Relaxed crystal structures

Lu2S3 (R-3c), relaxed in r2SCANh:
{"group": "R-3c", "cell": {"a": 6.724, "c": 18.188}, "sites": [["Lu", "12c", 0, 0, 0.1509], ["S", "18e", 0.3039, 0, 0.25]]}

LuSBr (Pmmn), relaxed in r2SCANh:
{"group": "Pmmn", "origin": 2, "cell": {"a": 3.955, "b": 5.263, "c": 8.565}, "sites": [["Lu", "2b", 0.25, 0.75, 0.1294], ["S", "2a", 0.25, 0.25, 0.0825], ["Br", "2a", 0.25, 0.25, 0.646]]}

LuSI (Pmmn), relaxed in r2SCANh:
{"group": "Pmmn", "origin": 2, "cell": {"a": 4.085, "b": 5.241, "c": 9.577}, "sites": [["Lu", "2b", 0.25, 0.75, 0.1145], ["S", "2a", 0.25, 0.25, 0.0677], ["I", "2a", 0.25, 0.25, 0.6585]]}

CsLuS2 (R-3m), relaxed in r2SCANh:
{"group": "R-3m", "cell": {"a": 3.998, "c": 24.108}, "sites": [["Cs", "3a", 0, 0, 0], ["Lu", "3b", 0, 0, 0.5], ["S", "6c", 0, 0, 0.2262]]}

LuSBr (R-3m), relaxed in r2SCANh:
{"group": "R-3m", "cell": {"a": 4.288, "c": 31.434}, "sites": [["Lu", "6c", 0, 0, 0.1088], ["S", "6c", 0, 0, 0.1988], ["Br", "6c", 0, 0, 0.387]]}

Lu2S2ICl (P2/c), relaxed in r2SCANh:
{"group": "P2/c", "cell": {"a": 6.579, "b": 9.421, "c": 6.593, "beta": 105.95}, "sites": [["Lu", "4g", 0.2537, 0.1177, 0.5055], ["S", "2e", 0, 0.9289, 0.25], ["S", "2f", 0.5, 0.0777, 0.25], ["I", "2e", 0, 0.3509, 0.25], ["Cl", "2f", 0.5, 0.6986, 0.25]]}

LuSBr (Pnma), relaxed in r2SCANh:
{"group": "Pbnm", "cell": {"a": 6.392, "b": 13.254, "c": 3.99}, "sites": [["Lu", "4c", 0.0084, 0.8498, 0.25], ["S", "4c", 0.767, 0.2072, 0.25], ["Br", "4c", 0.2314, 0.0418, 0.25]]}

LuSBr (Cmcm), relaxed in r2SCANh:
{"group": "Cmcm", "cell": {"a": 3.946, "b": 18.707, "c": 5.254}, "sites": [["Lu", "4c", 0, 0.3095, 0.25], ["S", "4c", 0, 0.7123, 0.25], ["Br", "4c", 0, 0.9125, 0.25]]}
